Relaxed structures: Mn2Rh3Ge

One point defect at a time was put into Mn2Rh3Ge: Rh-on-Ge antisite; Mn-on-Rh antisite (next to 2 Ge and 6 Mn). The perfect cell has 36 atoms. Its lattice was held, and the atoms relaxed.

A neutral Rh-on-Ge antisite in Mn2Rh3Ge (P-3m1), 36-atom cell, spin-polarized, relaxed in PBEsol:
{"group": "P-31m", "cell": {"a": 7.333, "c": 10.398}, "sites": [["Ge", "1b", 0, 0, 0.5], ["Ge", "2c", "1/3", "2/3", 0], ["Ge", "2d", "1/3", "2/3", 0.5], ["Mn", "6k", 0, 0.3201, 0.8356], ["Mn", "6k", 0, 0.3364, 0.3306], ["Rh", "1a", 0, 0, 0], ["Rh", "2e", 0, 0, 0.2603], ["Rh", "4h", "1/3", "2/3", 0.2503], ["Rh", "6k", 0, 0.3337, 0.5818], ["Rh", "6k", 0, 0.3461, 0.0855]]}

A neutral Mn-on-Rh antisite (next to 2 Ge and 6 Mn) in Mn2Rh3Ge (P-3m1), 36-atom cell, spin-polarized, relaxed in PBEsol:
{"group": "P-31m", "cell": {"a": 7.333, "c": 10.398}, "sites": [["Ge", "2e", 0, 0, 0.2452], ["Ge", "4h", "1/3", "2/3", 0.249], ["Mn", "1a", 0, 0, 0], ["Mn", "6k", 0, 0.3266, 0.0791], ["Mn", "6k", 0, 0.333, 0.5807], ["Rh", "1b", 0, 0, 0.5], ["Rh", "2c", "1/3", "2/3", 0], ["Rh", "2d", "1/3", "2/3", 0.5], ["Rh", "6k", 0, 0.3335, 0.3309], ["Rh", "6k", 0, 0.3343, 0.8321]]}
